Relaxed crystal structures

ThAl4C4 (I4/m), relaxed in r2SCAN+rVV10:
{"group": "I4/m", "cell": {"a": 8.209, "c": 3.328}, "sites": [["Th", "2a", 0, 0, 0], ["Al", "8h", 0.1795, 0.3584, 0], ["C", "8h", 0.2477, 0.5892, 0]]}

ThC (Fm-3m), relaxed in r2SCAN+rVV10:
{"group": "Fm-3m", "cell": {"a": 5.348}, "sites": [["Th", "4a", 0, 0, 0], ["C", "4b", 0.5, 0.5, 0.5]]}

KTh2C2Te2 (C2/m), relaxed in r2SCAN+rVV10:
{"group": "C2/m", "cell": {"a": 7.705, "b": 4.105, "c": 11.686, "beta": 91.19}, "sites": [["K", "2c", 0, 0, 0.5], ["Th", "4i", 0.6435, 0, 0.1206], ["Te", "4i", 0.3157, 0, 0.2957], ["C", "4i", 0.919, 0, 0.0224]]}

Th2TlC2Te2 (C2/m), relaxed in r2SCAN+rVV10:
{"group": "C2/m", "cell": {"a": 7.653, "b": 4.072, "c": 11.679, "beta": 91.34}, "sites": [["Tl", "2c", 0, 0, 0.5], ["Th", "4i", 0.6435, 0, 0.1215], ["Te", "4i", 0.3159, 0, 0.2988], ["C", "4i", 0.9187, 0, 0.0228]]}

Th2TlC2Te2 (C2/m), relaxed in r2SCAN:
{"group": "C2/m", "cell": {"a": 7.695, "b": 4.099, "c": 11.761, "beta": 91.32}, "sites": [["Tl", "2c", 0, 0, 0.5], ["Th", "4i", 0.6447, 0, 0.1205], ["Te", "4i", 0.3164, 0, 0.2965], ["C", "4i", 0.9189, 0, 0.0222]]}

Th2TlC2Te2 (C2/m), relaxed in r2SCAN+rVV10:
{"group": "C2/m", "cell": {"a": 7.653, "b": 4.063, "c": 11.981, "beta": 99.17}, "sites": [["Tl", "2d", 0, 0.5, 0.5], ["Th", "4i", 0.391, 0, 0.1201], ["Te", "4i", 0.7674, 0, 0.2954], ["C", "4i", 0.0876, 0, 0.0228]]}

Th2TlC2Te2 (P21/c), relaxed in r2SCAN+rVV10:
{"group": "P2_1/c", "cell": {"a": 11.79, "b": 4.43, "c": 7.04, "beta": 89.56}, "sites": [["Tl", "2b", 0.5, 0, 0], ["Th", "4e", 0.1261, 0.5121, 0.199], ["Te", "4e", 0.3007, 0.4879, 0.8512], ["C", "4e", 0.0281, 0.1191, 0.0387]]}
